Relaxed structures from a DFT study of the reaction RuCp2 → Ru(C5H5)* + C5H5* (dissociative adsorption) on bare Pt(111)

They can include metastable forms and reference structures, such as a clean host or a free molecule. Learned potentials proposed many of the starting structures, and made any amorphous part.

A slab (Pt64), relaxed in r2SCAN+rVV10 with the first 32 atoms held:
64
Lattice="11.1024 0 0 -5.5512 9.615 0 0 0 25" pbc="T T F"
Pt 0 1.603 6
Pt 2.776 1.603 6
Pt 5.551 1.603 6
Pt 8.327 1.603 6
Pt -1.388 4.006 6
Pt 1.388 4.006 6
Pt 4.163 4.006 6
Pt 6.939 4.006 6
Pt -2.776 6.41 6
Pt 0 6.41 6
Pt 2.776 6.41 6
Pt 5.551 6.41 6
Pt -4.163 8.814 6
Pt -1.388 8.814 6
Pt 1.388 8.814 6
Pt 4.163 8.814 6
Pt 1.388 0.801 8.266
Pt 4.163 0.801 8.266
Pt 6.939 0.801 8.266
Pt 9.715 0.801 8.266
Pt 0 3.205 8.266
Pt 2.776 3.205 8.266
Pt 5.551 3.205 8.266
Pt 8.327 3.205 8.266
Pt -1.388 5.609 8.266
Pt 1.388 5.609 8.266
Pt 4.163 5.609 8.266
Pt 6.939 5.609 8.266
Pt -2.776 8.012 8.266
Pt 0 8.012 8.266
Pt 2.776 8.012 8.266
Pt 5.551 8.012 8.266
Pt 0 0 10.51
Pt 2.776 0 10.51
Pt 5.551 0 10.509
Pt 8.327 0 10.509
Pt -1.387 2.404 10.509
Pt 1.388 2.404 10.509
Pt 4.163 2.404 10.509
Pt 6.939 2.403 10.509
Pt -2.775 4.807 10.509
Pt 0 4.807 10.51
Pt 2.775 4.807 10.509
Pt 5.551 4.807 10.51
Pt -4.163 7.211 10.509
Pt -1.388 7.211 10.51
Pt 1.388 7.211 10.509
Pt 4.163 7.211 10.509
Pt 0 1.602 12.789
Pt 2.776 1.602 12.789
Pt 5.552 1.602 12.789
Pt 8.327 1.602 12.789
Pt -1.388 4.006 12.789
Pt 1.388 4.005 12.789
Pt 4.164 4.005 12.789
Pt 6.94 4.005 12.789
Pt -2.775 6.409 12.789
Pt 0 6.409 12.789
Pt 2.776 6.409 12.789
Pt 5.551 6.409 12.789
Pt -4.163 8.813 12.789
Pt -1.387 8.813 12.789
Pt 1.388 8.813 12.789
Pt 4.163 8.813 12.789

A slab (C10H10Pt64Ru), relaxed in r2SCAN+rVV10 with the first 32 atoms held:
85
Lattice="11.1024 0 0 -5.5512 9.615 0 0 0 25" pbc="T T F"
Pt 0 1.603 6
Pt 2.776 1.603 6
Pt 5.551 1.603 6
Pt 8.327 1.603 6
Pt -1.388 4.006 6
Pt 1.388 4.006 6
Pt 4.163 4.006 6
Pt 6.939 4.006 6
Pt -2.776 6.41 6
Pt 0 6.41 6
Pt 2.776 6.41 6
Pt 5.551 6.41 6
Pt -4.163 8.814 6
Pt -1.388 8.814 6
Pt 1.388 8.814 6
Pt 4.163 8.814 6
Pt 1.388 0.801 8.266
Pt 4.163 0.801 8.266
Pt 6.939 0.801 8.266
Pt 9.715 0.801 8.266
Pt 0 3.205 8.266
Pt 2.776 3.205 8.266
Pt 5.551 3.205 8.266
Pt 8.327 3.205 8.266
Pt -1.388 5.609 8.266
Pt 1.388 5.609 8.266
Pt 4.163 5.609 8.266
Pt 6.939 5.609 8.266
Pt -2.776 8.012 8.266
Pt 0 8.012 8.266
Pt 2.776 8.012 8.266
Pt 5.551 8.012 8.266
Pt 0 0.019 10.511
Pt 2.782 0.007 10.502
Pt 5.563 0 10.497
Pt 8.334 0.018 10.514
Pt 1.374 2.408 10.529
Pt 4.163 2.405 10.503
Pt 6.938 2.426 10.535
Pt 9.694 2.425 10.515
Pt -0.001 4.824 10.513
Pt 2.775 4.818 10.495
Pt 5.554 4.811 10.525
Pt 1.413 7.228 10.493
Pt 4.218 7.199 10.545
Pt 8.311 4.829 10.559
Pt -4.148 7.2 10.568
Pt -1.411 7.206 10.558
Pt -0.044 1.648 12.829
Pt 2.768 1.627 12.801
Pt 5.535 1.592 12.802
Pt 1.425 4.043 12.802
Pt 4.128 3.997 12.78
Pt -1.331 4.087 12.775
Pt 2.8 6.433 12.801
Pt 0.081 6.464 12.784
Pt 1.405 8.83 12.811
Pt 4.168 8.813 12.777
Pt -4.172 8.887 12.756
Pt -1.359 8.877 12.798
Pt 8.28 1.608 12.861
Pt 6.882 3.959 12.864
Pt 5.561 6.376 12.945
Pt -2.688 6.485 12.97
Ru -1.502 2.754 14.889
C 6.816 4.445 14.878
C 6.318 5.874 14.855
C -3.563 6.702 14.953
C -2.414 5.872 15.079
H 0.33 0.399 15.23
H -3.589 7.751 15.228
H 6.157 3.724 15.36
C 8.253 4.465 15.364
H -1.457 6.248 15.421
H 5.474 6.126 15.5
C -0.268 1.103 15.791
H 8.849 0.092 15.891
H 1.137 2.824 16.071
C 9.472 0.933 16.157
C 0.162 2.393 16.241
H 8.233 4.383 16.459
C 9.063 2.085 16.888
C -0.92 2.986 16.953
H 8.083 2.243 17.309
H -0.896 3.949 17.439

A slab (C10H10Pt64Ru), relaxed in r2SCAN+rVV10 with the first 32 atoms held:
85
Lattice="11.1024 0 0 -5.5512 9.615 0 0 0 25" pbc="T T F"
Pt 0 1.603 6
Pt 2.776 1.603 6
Pt 5.551 1.603 6
Pt 8.327 1.603 6
Pt -1.388 4.006 6
Pt 1.388 4.006 6
Pt 4.163 4.006 6
Pt 6.939 4.006 6
Pt -2.776 6.41 6
Pt 0 6.41 6
Pt 2.776 6.41 6
Pt 5.551 6.41 6
Pt -4.163 8.814 6
Pt -1.388 8.814 6
Pt 1.388 8.814 6
Pt 4.163 8.814 6
Pt 1.388 0.801 8.266
Pt 4.163 0.801 8.266
Pt 6.939 0.801 8.266
Pt 9.715 0.801 8.266
Pt 0 3.205 8.266
Pt 2.776 3.205 8.266
Pt 5.551 3.205 8.266
Pt 8.327 3.205 8.266
Pt -1.388 5.609 8.266
Pt 1.388 5.609 8.266
Pt 4.163 5.609 8.266
Pt 6.939 5.609 8.266
Pt -2.776 8.012 8.266
Pt 0 8.012 8.266
Pt 2.776 8.012 8.266
Pt 5.551 8.012 8.266
Pt 8.303 0.019 10.517
Pt 1.371 2.4 10.503
Pt 4.156 2.386 10.502
Pt 9.679 2.414 10.521
Pt -0.037 4.798 10.515
Pt 2.76 4.799 10.491
Pt -1.428 7.18 10.542
Pt 1.373 7.204 10.496
Pt 4.182 7.171 10.522
Pt 6.934 7.19 10.523
Pt -2.781 9.604 10.499
Pt -0.012 9.601 10.499
Pt 5.533 9.611 10.492
Pt 6.92 2.428 10.575
Pt 5.564 4.779 10.565
Pt 8.288 4.797 10.598
Pt 4.127 8.774 12.749
Pt 5.489 1.531 12.81
Pt -0.032 1.593 12.756
Pt 2.736 1.575 12.792
Pt 8.288 1.553 12.842
Pt 1.35 4.006 12.787
Pt 4.066 3.965 12.752
Pt -0.015 6.4 12.805
Pt 2.75 6.391 12.783
Pt -4.181 8.823 12.759
Pt -1.406 8.797 12.795
Pt 1.353 8.772 12.798
Pt -1.393 4.035 12.851
Pt -2.774 6.416 12.932
Pt 5.564 6.406 12.869
Pt 6.811 3.886 13.094
C 6.249 6.037 14.78
C -3.365 6.299 14.926
H 0.189 1.235 14.981
C 6.128 4.565 15.012
Ru 8.731 3.087 15.057
H 5.139 4.152 15.201
H -3.09 7.28 15.318
H 3.379 9.612 15.306
H 5.596 6.671 15.396
C -0.64 1.594 15.589
C -2.838 5.166 15.75
C 9.23 0.915 15.794
C 7.202 4.223 15.961
C -0.638 2.78 16.379
H 0.163 3.501 16.439
H -2.075 5.398 16.484
C 8.475 1.64 16.748
H 6.934 3.778 16.914
H 7.502 1.367 17.125
C 9.252 2.779 17.131
H 8.968 3.523 17.859

A slab (C10H10Pt64Ru), relaxed in r2SCAN+rVV10 with the first 32 atoms held:
85
Lattice="11.1024 0 0 -5.5512 9.615 0 0 0 25" pbc="T T F"
Pt 0 1.603 6
Pt 2.776 1.603 6
Pt 5.551 1.603 6
Pt 8.327 1.603 6
Pt -1.388 4.006 6
Pt 1.388 4.006 6
Pt 4.163 4.006 6
Pt 6.939 4.006 6
Pt -2.776 6.41 6
Pt 0 6.41 6
Pt 2.776 6.41 6
Pt 5.551 6.41 6
Pt -4.163 8.814 6
Pt -1.388 8.814 6
Pt 1.388 8.814 6
Pt 4.163 8.814 6
Pt 1.388 0.801 8.266
Pt 4.163 0.801 8.266
Pt 6.939 0.801 8.266
Pt 9.715 0.801 8.266
Pt 0 3.205 8.266
Pt 2.776 3.205 8.266
Pt 5.551 3.205 8.266
Pt 8.327 3.205 8.266
Pt -1.388 5.609 8.266
Pt 1.388 5.609 8.266
Pt 4.163 5.609 8.266
Pt 6.939 5.609 8.266
Pt -2.776 8.012 8.266
Pt 0 8.012 8.266
Pt 2.776 8.012 8.266
Pt 5.551 8.012 8.266
Pt -1.379 2.401 10.525
Pt 1.407 2.403 10.497
Pt 4.179 2.402 10.49
Pt 6.946 2.401 10.518
Pt -2.765 4.804 10.525
Pt -0.001 4.798 10.521
Pt 5.566 4.837 10.545
Pt -1.374 7.208 10.5
Pt 4.171 7.206 10.54
Pt -2.766 9.604 10.491
Pt 0.013 9.608 10.497
Pt 2.803 9.612 10.519
Pt 5.55 9.603 10.529
Pt 2.786 4.837 10.555
Pt 1.425 7.194 10.552
Pt 6.922 7.193 10.561
Pt 4.194 3.905 12.749
Pt 0.058 1.599 12.796
Pt 2.809 1.584 12.8
Pt 5.571 1.575 12.825
Pt 8.374 1.57 12.836
Pt 1.4 3.962 12.797
Pt 6.974 3.992 12.814
Pt -2.708 6.421 12.806
Pt 0.003 6.406 12.805
Pt -4.078 8.849 12.772
Pt -1.355 8.803 12.807
Pt 1.37 8.848 12.759
Pt -1.325 4.013 12.855
Pt 2.758 6.372 12.95
Pt 4.199 8.84 12.859
Pt 5.624 6.382 12.952
Ru 8.22 3.126 14.824
C 4.186 8.193 14.845
C 3.003 7.293 14.927
C 5.365 7.289 14.935
C 3.443 5.933 14.968
C 4.921 5.932 14.971
H 5.499 5.096 15.344
H 2.039 7.638 15.28
H 6.328 7.634 15.291
H 2.867 5.105 15.36
H 4.184 9.093 15.458
H -0.729 4.643 15.984
H -0.606 1.962 16.156
C -1.54 3.994 16.279
C -1.476 2.565 16.37
C 8.237 4.411 16.604
H 7.879 5.429 16.601
C 8.32 2.095 16.706
H 8.022 1.064 16.824
C 7.462 3.24 16.846
H 6.407 3.211 17.078

A slab (C10H10Pt64Ru), relaxed in r2SCAN+rVV10 with the first 32 atoms held:
85
Lattice="11.1024 0 0 -5.5512 9.615 0 0 0 25" pbc="T T F"
Pt 0 1.603 6
Pt 2.776 1.603 6
Pt 5.551 1.603 6
Pt 8.327 1.603 6
Pt -1.388 4.006 6
Pt 1.388 4.006 6
Pt 4.163 4.006 6
Pt 6.939 4.006 6
Pt -2.776 6.41 6
Pt 0 6.41 6
Pt 2.776 6.41 6
Pt 5.551 6.41 6
Pt -4.163 8.814 6
Pt -1.388 8.814 6
Pt 1.388 8.814 6
Pt 4.163 8.814 6
Pt 1.388 0.801 8.266
Pt 4.163 0.801 8.266
Pt 6.939 0.801 8.266
Pt 9.715 0.801 8.266
Pt 0 3.205 8.266
Pt 2.776 3.205 8.266
Pt 5.551 3.205 8.266
Pt 8.327 3.205 8.266
Pt -1.388 5.609 8.266
Pt 1.388 5.609 8.266
Pt 4.163 5.609 8.266
Pt 6.939 5.609 8.266
Pt -2.776 8.012 8.266
Pt 0 8.012 8.266
Pt 2.776 8.012 8.266
Pt 5.551 8.012 8.266
Pt 2.776 0.002 10.487
Pt 5.565 0.014 10.501
Pt -1.385 2.407 10.515
Pt 1.398 2.403 10.495
Pt 4.182 2.408 10.506
Pt 6.943 2.409 10.523
Pt -2.769 4.81 10.511
Pt 0.005 4.81 10.5
Pt 2.782 4.823 10.523
Pt -1.383 7.222 10.494
Pt 1.403 7.208 10.519
Pt 4.166 7.214 10.542
Pt 5.56 4.841 10.564
Pt 6.916 7.2 10.564
Pt 2.809 9.608 10.563
Pt 5.528 9.602 10.565
Pt 2.778 1.619 12.805
Pt 8.382 1.613 12.817
Pt 0.043 1.657 12.802
Pt -1.352 4.03 12.802
Pt 1.387 4.005 12.799
Pt 4.147 3.959 12.765
Pt 6.976 4.07 12.816
Pt -2.709 6.426 12.799
Pt -0.004 6.413 12.798
Pt -1.375 8.811 12.805
Pt 1.336 8.824 12.756
Pt -4.064 8.874 12.765
Pt 5.507 1.576 12.851
Pt 2.734 6.393 12.853
Pt 5.601 6.423 12.955
Pt 4.199 8.859 12.96
Ru 6.931 2.458 14.769
C 3.282 6.715 14.838
C 4.646 6.135 14.924
C 3.485 8.184 14.926
C 5.614 7.185 14.987
C 4.884 8.472 14.988
H 4.815 5.114 15.24
H 2.699 8.851 15.254
H 2.497 6.269 15.446
H 6.617 7.09 15.383
H 5.323 9.38 15.383
H 8.966 1.109 16.338
H -2.138 3.793 16.336
C 8.094 1.733 16.455
C 8.099 3.161 16.468
H 6.403 0.262 16.606
C 6.744 1.287 16.606
C 6.747 3.6 16.6
H 6.424 4.628 16.639
C 5.908 2.44 16.684
H 4.832 2.434 16.765

A slab (C10H10Pt64Ru), relaxed in r2SCAN+rVV10 with the first 32 atoms held:
85
Lattice="11.1024 0 0 -5.5512 9.615 0 0 0 25" pbc="T T F"
Pt 0 1.603 6
Pt 2.776 1.603 6
Pt 5.551 1.603 6
Pt 8.327 1.603 6
Pt -1.388 4.006 6
Pt 1.388 4.006 6
Pt 4.163 4.006 6
Pt 6.939 4.006 6
Pt -2.776 6.41 6
Pt 0 6.41 6
Pt 2.776 6.41 6
Pt 5.551 6.41 6
Pt -4.163 8.814 6
Pt -1.388 8.814 6
Pt 1.388 8.814 6
Pt 4.163 8.814 6
Pt 1.388 0.801 8.266
Pt 4.163 0.801 8.266
Pt 6.939 0.801 8.266
Pt 9.715 0.801 8.266
Pt 0 3.205 8.266
Pt 2.776 3.205 8.266
Pt 5.551 3.205 8.266
Pt 8.327 3.205 8.266
Pt -1.388 5.609 8.266
Pt 1.388 5.609 8.266
Pt 4.163 5.609 8.266
Pt 6.939 5.609 8.266
Pt -2.776 8.012 8.266
Pt 0 8.012 8.266
Pt 2.776 8.012 8.266
Pt 5.551 8.012 8.266
Pt 1.402 2.376 10.495
Pt 4.161 2.38 10.482
Pt 6.931 2.369 10.51
Pt 9.721 2.368 10.516
Pt 0.013 4.787 10.486
Pt 2.779 4.837 10.546
Pt 5.54 4.823 10.539
Pt 8.323 4.773 10.535
Pt -1.413 7.167 10.528
Pt 1.415 7.19 10.546
Pt 4.167 7.204 10.543
Pt -2.779 9.572 10.494
Pt -0.007 9.568 10.495
Pt 5.547 9.569 10.529
Pt 6.928 7.152 10.589
Pt 2.79 9.614 10.564
Pt 0.052 1.522 12.8
Pt 2.785 1.486 12.806
Pt 5.517 1.492 12.801
Pt 4.116 3.839 12.759
Pt -1.209 3.91 12.757
Pt 1.435 3.896 12.792
Pt 6.798 3.879 12.773
Pt -0.011 6.35 12.783
Pt -1.394 8.708 12.815
Pt -4.101 8.762 12.78
Pt 1.34 8.805 12.775
Pt 8.323 1.628 12.905
Pt -2.738 6.223 12.932
Pt 4.157 8.834 12.871
Pt 2.741 6.341 12.951
Pt 5.583 6.338 12.954
Ru 8.373 3.841 14.692
C 4.163 8.176 14.849
C 2.976 7.283 14.931
C 5.337 7.265 14.935
C 3.406 5.921 14.975
C 4.884 5.912 14.976
H 5.458 5.073 15.347
H 2.012 7.634 15.279
H 6.304 7.604 15.284
H 2.826 5.097 15.369
H 4.173 9.071 15.471
H -0.541 2.649 16.133
H 8.154 1.432 16.29
C -1.486 3.135 16.323
C 8.34 2.489 16.403
H -0.946 5.308 16.404
C -1.701 4.539 16.456
C 7.344 3.482 16.621
C 7.99 4.753 16.627
H 6.283 3.297 16.7
H 7.509 5.712 16.745

A slab (C10H10Pt64Ru), relaxed in r2SCAN+rVV10 with the first 32 atoms held:
85
Lattice="11.1024 0 0 -5.5512 9.615 0 0 0 25" pbc="T T F"
Pt 0 1.602 6
Pt 2.776 1.602 6
Pt 5.551 1.602 6
Pt 8.327 1.602 6
Pt -1.388 4.006 6
Pt 1.388 4.006 6
Pt 4.163 4.006 6
Pt 6.939 4.006 6
Pt -2.776 6.41 6
Pt 0 6.41 6
Pt 2.776 6.41 6
Pt 5.551 6.41 6
Pt -4.163 8.814 6
Pt -1.388 8.814 6
Pt 1.388 8.814 6
Pt 4.163 8.814 6
Pt 1.388 0.801 8.266
Pt 4.163 0.801 8.266
Pt 6.939 0.801 8.266
Pt 9.715 0.801 8.266
Pt 0 3.205 8.266
Pt 2.776 3.205 8.266
Pt 5.551 3.205 8.266
Pt 8.327 3.205 8.266
Pt -1.388 5.609 8.266
Pt 1.388 5.609 8.266
Pt 4.163 5.609 8.266
Pt 6.939 5.609 8.266
Pt -2.776 8.012 8.266
Pt 0 8.012 8.266
Pt 2.776 8.012 8.266
Pt 5.551 8.012 8.266
Pt -1.373 2.377 10.518
Pt 1.41 2.386 10.496
Pt 4.177 2.391 10.488
Pt 6.949 2.38 10.515
Pt 0.023 4.795 10.484
Pt 2.787 4.832 10.515
Pt 5.548 4.835 10.532
Pt 8.332 4.78 10.535
Pt -1.403 7.181 10.528
Pt 1.412 7.207 10.519
Pt 4.178 7.217 10.542
Pt -2.771 9.59 10.487
Pt 0.012 9.589 10.492
Pt 8.367 -0.001 10.602
Pt 6.94 7.164 10.588
Pt 5.544 9.572 10.559
Pt 2.819 1.536 12.804
Pt 5.547 1.528 12.805
Pt 0.088 1.58 12.791
Pt -1.171 3.945 12.758
Pt 4.132 3.905 12.76
Pt 6.798 3.924 12.78
Pt 1.478 3.953 12.806
Pt 0.03 6.38 12.785
Pt -1.361 8.749 12.805
Pt -4.046 8.8 12.766
Pt 1.346 8.809 12.777
Pt 8.337 1.69 12.911
Pt -2.693 6.249 12.916
Pt 2.767 6.38 12.861
Pt 5.609 6.38 12.943
Pt 4.169 8.874 12.967
Ru 8.363 3.927 14.677
C 3.328 6.713 14.846
C 4.7 6.144 14.927
C 3.516 8.187 14.938
C 5.654 7.206 14.964
C 4.914 8.486 14.973
H 4.885 5.133 15.269
H 6.667 7.124 15.34
H 2.734 8.842 15.302
H 5.353 9.394 15.366
H 2.551 6.26 15.46
H -0.202 3.767 16.137
H 9.265 1.639 16.192
C 8.967 2.666 16.338
C -1.263 3.792 16.331
C 7.624 3.131 16.542
C -2.06 4.961 16.48
H -1.698 5.977 16.453
H 6.74 2.513 16.596
C 7.673 4.557 16.632
H 6.833 5.215 16.795
